Relaxed structures: P63/mmc Na3Sb(0001) on Pn-3m SiC2N4(111)

3 cells of Na3Sb(0001) on 1 of SiC2N4(111), with [01-10] along [10-1]; the film is strained by +2.3% and +2.3% in the plane and −0.4% along its normal. The learned potential PET-MAD placed the film on the substrate, for up to three pairs of terminations. DFT then relaxed up to 6 Å on each side of the interface, with the rest of the substrate held and the rest of the film rigid, and the same atoms of each slab alone.

The interface (20 C, 40 N, 45 Na, 15 Sb and 10 Si atoms), relaxed in r2SCAN+rVV10:
130
Lattice="9.3895 0 0 -4.6948 8.1316 0 0 0 53.76" pbc="T T F"
N 8.855 0.623 7.187
C 9.133 0.301 8.307
N -1.082 3.932 8.373
N 6.016 3.112 8.498
C 7.15 3.517 8.465
N 1.472 5.182 8.563
Si -0.161 5.287 8.59
N -0.875 6.764 8.59
N 3.306 3.602 8.714
C 2.371 4.34 8.664
C -0.584 7.964 8.708
N 4.302 0.99 8.81
Si 4.575 2.593 9.274
N -4.641 8.079 9.474
N 4.727 2.706 10.912
Si -4.692 8.13 11.098
N -3.329 7.33 11.739
N 3.333 7.343 11.745
N 0.006 1.569 11.769
C 0 2.711 12.129
C 4.695 2.711 12.129
C -2.347 6.776 12.129
C 2.347 6.776 12.129
N 0 3.844 12.53
N -1.366 6.21 12.53
N 1.366 6.21 12.53
Si 0 5.421 13.087
N 4.695 2.711 13.331
N 0 5.421 14.76
Si 4.695 2.711 15.004
N 3.329 1.922 15.562
N 6.061 1.922 15.562
N 4.695 4.288 15.562
C 2.347 1.355 15.962
C 7.042 1.355 15.962
C 0 5.421 15.962
C 4.695 5.421 15.962
N 1.366 0.789 16.363
N 8.024 0.789 16.363
N 4.695 6.554 16.363
Si 0 0 16.921
N 0 5.421 17.164
N 0 0 18.593
Si 0 5.421 18.837
N -1.366 4.632 19.395
N 1.366 4.632 19.395
N 0 6.998 19.395
C 0 0 19.796
C 4.695 0 19.796
C -2.347 4.066 19.796
C 2.347 4.066 19.796
N 4.71 1.144 20.164
N 3.338 3.523 20.202
N 6.071 3.535 20.273
Si 4.682 2.707 20.782
N 4.672 8.081 20.994
N 4.653 2.709 22.486
Si 0.29 0.039 22.634
N 1.761 6.008 22.949
N -2.799 7.731 22.925
N -0.132 1.606 23.117
C 4.955 1.641 23.124
C 2.818 6.559 23.12
C -1.899 6.962 23.179
C 0.137 2.755 23.411
N -1.04 6.135 23.395
N 3.906 7.064 23.389
Na 6.383 4.207 23.542
N 5.225 0.703 23.793
N 0.321 3.887 23.767
Si 0.474 5.607 24.083
Na 2.949 3.125 24.64
Na 7.354 0.855 24.902
Na 4.258 0.59 26.048
Na 4.471 6.255 25.986
Sb 1.238 6.072 26.412
Sb 5.824 3.441 26.461
Sb 1.142 0.851 26.562
Na -0.444 3.468 26.563
Na -2.194 6.248 27.781
Na 2.833 3.289 27.921
Na 7.542 0.873 28.03
Na 5.845 3.527 29.543
Na 1.187 0.77 29.594
Na 1.035 6.134 29.586
Na 4.259 0.759 31.107
Sb 7.388 0.759 31.108
Na -0.436 3.47 31.107
Sb 2.694 3.47 31.108
Sb -2.001 6.18 31.108
Na 4.259 6.18 31.107
Na 1.128 0.759 32.672
Na 5.823 3.469 32.672
Na 1.128 6.18 32.672
Na 7.387 0.758 34.24
Na 2.692 3.469 34.24
Na -2.002 6.179 34.24
Sb 1.13 0.758 35.804
Na 4.258 0.758 35.804
Na -0.437 3.469 35.804
Sb 5.824 3.469 35.804
Sb 1.13 6.179 35.804
Na 4.258 6.179 35.804
Na 7.388 0.758 37.37
Na 2.693 3.469 37.37
Na -2.002 6.179 37.37
Na 1.129 0.759 38.937
Na 5.824 3.469 38.937
Na 1.129 6.18 38.937
Na 4.259 0.759 40.501
Sb 7.388 0.759 40.502
Na -0.436 3.47 40.501
Sb 2.694 3.47 40.502
Sb -2.001 6.18 40.502
Na 4.259 6.18 40.501
Na 1.128 0.759 42.066
Na 5.823 3.469 42.066
Na 1.128 6.18 42.066
Na 7.385 0.754 43.571
Na 2.69 3.464 43.571
Na -2.005 6.175 43.571
Na 4.261 0.757 45.085
Na -0.433 3.468 45.085
Na 4.261 6.178 45.085
Sb 1.132 0.759 45.249
Sb 5.827 3.469 45.249
Sb 1.132 6.18 45.249
Na 7.394 0.76 46.629
Na 2.7 3.47 46.629
Na -1.995 6.181 46.629

The strained slab of P63/mmc Na3Sb(0001) alone (45 Na and 15 Sb atoms), relaxed in r2SCAN+rVV10:
60
Lattice="9.3895 0 0 -4.6948 8.1316 0 0 0 35.84" pbc="T T F"
Na 7.384 0.837 7.092
Na 2.689 3.547 7.092
Na -2.006 6.258 7.092
Sb 1.123 0.836 8.467
Sb 5.818 3.547 8.467
Sb 1.123 6.257 8.467
Na 4.253 0.835 8.634
Na -0.441 3.546 8.634
Na 4.253 6.256 8.634
Na 7.385 0.835 10.152
Na 2.69 3.545 10.152
Na -2.005 6.256 10.152
Na 1.125 0.837 11.643
Na 5.819 3.548 11.643
Na 1.125 6.258 11.643
Na 4.252 0.839 13.226
Sb 7.381 0.839 13.227
Na -0.443 3.55 13.226
Sb 2.686 3.55 13.227
Sb -2.008 6.26 13.227
Na 4.252 6.26 13.226
Na 1.121 0.839 14.791
Na 5.816 3.549 14.791
Na 1.121 6.26 14.791
Na 7.38 0.838 16.359
Na 2.685 3.549 16.359
Na -2.009 6.259 16.359
Sb 1.122 0.838 17.923
Na 4.251 0.838 17.923
Na -0.444 3.549 17.923
Sb 5.817 3.549 17.923
Sb 1.123 6.26 17.923
Na 4.251 6.259 17.923
Na 7.38 0.838 19.489
Na 2.686 3.549 19.489
Na -2.009 6.259 19.489
Na 1.122 0.839 21.056
Na 5.817 3.55 21.056
Na 1.122 6.26 21.056
Na 4.252 0.839 22.62
Sb 7.381 0.839 22.621
Na -0.443 3.55 22.62
Sb 2.686 3.55 22.621
Sb -2.008 6.26 22.621
Na 4.252 6.26 22.62
Na 1.121 0.839 24.185
Na 5.816 3.549 24.185
Na 1.121 6.26 24.185
Na 7.378 0.834 25.69
Na 2.683 3.545 25.69
Na -2.012 6.255 25.69
Na 4.254 0.837 27.204
Na -0.44 3.548 27.204
Na 4.254 6.258 27.204
Sb 1.125 0.839 27.368
Sb 5.82 3.549 27.368
Sb 1.125 6.26 27.368
Na 7.387 0.84 28.748
Na 2.692 3.551 28.748
Na -2.002 6.261 28.748
